Relaxed structures: P63/mmc MoS2(0001) on P-3m1 ZrSe2(0001)

4 cells of MoS2(0001) on 3 of ZrSe2(0001), with [2-1-10] along [1-100]; the film is strained by +3.5% and +3.5% in the plane and −1.4% along its normal. The learned potential PET-MAD placed the film on the substrate, for up to three pairs of terminations. DFT then relaxed up to 6 Å on each side of the interface, with the rest of the substrate held and the rest of the film rigid, and the same atoms of each slab alone.

The interface (16 Mo, 32 S, 24 Se and 12 Zr atoms), relaxed in r2SCAN+rVV10:
84
Lattice="0 6.5747 0 -5.6939 -3.2873 0 0 0 60.48" pbc="T T F"
Se -5.692 1.095 7.122
Se -1.897 1.095 7.122
Se -3.795 4.383 7.122
Zr -3.801 -0.009 8.685
Zr -1.903 3.279 8.685
Zr -0.005 6.566 8.685
Se -1.899 -1.095 10.242
Se -3.797 2.193 10.242
Se -0.002 2.193 10.242
Se -3.796 -2.192 13.261
Se -1.898 1.096 13.261
Se 0 4.383 13.261
Zr -3.796 0 14.829
Zr 0 0 14.829
Zr -1.898 3.287 14.829
Se -1.898 -1.096 16.396
Se -3.796 2.192 16.396
Se 0 2.192 16.396
Se -3.796 -2.192 19.453
Se -1.898 1.096 19.453
Se 0 4.383 19.453
Zr -3.796 0 21.021
Zr 0 0 21.021
Zr -1.898 3.287 21.021
Se -1.898 -1.096 22.588
Se -3.796 2.192 22.588
Se 0 2.192 22.588
Se -1.9 1.089 25.602
Se -3.801 4.371 25.601
Se -0.001 4.372 25.601
Zr -3.801 -0.009 27.165
Zr -1.901 3.274 27.167
Zr 0 6.565 27.167
Se -3.798 2.181 28.737
Se -0.003 2.182 28.738
Se -1.901 5.469 28.709
S -4.759 0.533 32.033
S -1.913 2.176 32.033
S -4.757 3.82 32.033
S -1.911 5.464 32.054
Mo -3.811 -1.111 33.56
Mo -0.962 0.534 33.559
Mo -3.81 2.176 33.556
Mo -0.962 3.819 33.559
S -4.759 0.533 35.079
S -1.912 2.176 35.078
S -4.758 3.82 35.078
S -1.911 5.464 35.082
S -3.809 -1.114 38.167
S -0.963 0.53 38.167
S -3.809 2.174 38.167
S -0.963 3.817 38.167
Mo -4.758 0.529 39.692
Mo -1.911 2.173 39.692
Mo -4.758 3.816 39.692
Mo -1.911 5.46 39.692
S -3.81 -1.115 41.218
S -0.963 0.528 41.218
S -3.81 2.172 41.218
S -0.963 3.816 41.218
S -4.758 0.529 44.283
S -1.911 2.172 44.283
S -4.758 3.816 44.283
S -1.911 5.46 44.283
Mo -3.809 -1.114 45.807
Mo -0.963 0.529 45.807
Mo -3.809 2.173 45.807
Mo -0.963 3.817 45.807
S -4.758 0.528 47.333
S -1.911 2.172 47.333
S -4.758 3.816 47.333
S -1.911 5.459 47.333
S -3.81 -1.108 50.367
S -0.963 0.536 50.367
S -3.81 2.18 50.367
S -0.963 3.823 50.367
Mo -4.758 0.533 51.893
Mo -1.911 2.177 51.893
Mo -4.758 3.821 51.893
Mo -1.911 5.464 51.893
S -3.809 -1.11 53.418
S -0.962 0.533 53.418
S -3.809 2.177 53.418
S -0.962 3.821 53.418

The strained slab of P63/mmc MoS2(0001) alone (16 Mo and 32 S atoms), relaxed in r2SCAN+rVV10:
48
Lattice="0 6.5747 0 -5.6939 -3.2873 0 0 0 34.56" pbc="T T F"
S -4.754 0.534 6.597
S -1.907 2.178 6.596
S -4.754 3.822 6.596
S -1.907 5.466 6.596
Mo -3.805 -1.109 8.117
Mo -0.958 0.534 8.117
Mo -3.805 2.178 8.116
Mo -0.958 3.822 8.117
S -4.754 0.535 9.637
S -1.907 2.178 9.637
S -4.754 3.821 9.637
S -1.907 5.465 9.637
S -3.814 -1.125 12.697
S -0.967 0.518 12.697
S -3.814 2.162 12.697
S -0.967 3.806 12.697
Mo -4.762 0.517 14.222
Mo -1.915 2.161 14.222
Mo -4.762 3.805 14.222
Mo -1.915 5.448 14.222
S -3.814 -1.127 15.748
S -0.967 0.516 15.748
S -3.814 2.16 15.748
S -0.967 3.804 15.748
S -4.762 0.517 18.813
S -1.915 2.16 18.813
S -4.762 3.804 18.813
S -1.915 5.448 18.813
Mo -3.814 -1.126 20.337
Mo -0.967 0.517 20.337
Mo -3.814 2.161 20.337
Mo -0.967 3.805 20.337
S -4.762 0.517 21.863
S -1.915 2.16 21.863
S -4.762 3.804 21.863
S -1.915 5.448 21.863
S -3.814 -1.119 24.897
S -0.967 0.524 24.897
S -3.814 2.168 24.897
S -0.967 3.812 24.897
Mo -4.762 0.522 26.423
Mo -1.915 2.165 26.423
Mo -4.762 3.809 26.423
Mo -1.915 5.452 26.423
S -3.813 -1.122 27.949
S -0.966 0.522 27.949
S -3.813 2.165 27.949
S -0.966 3.809 27.949
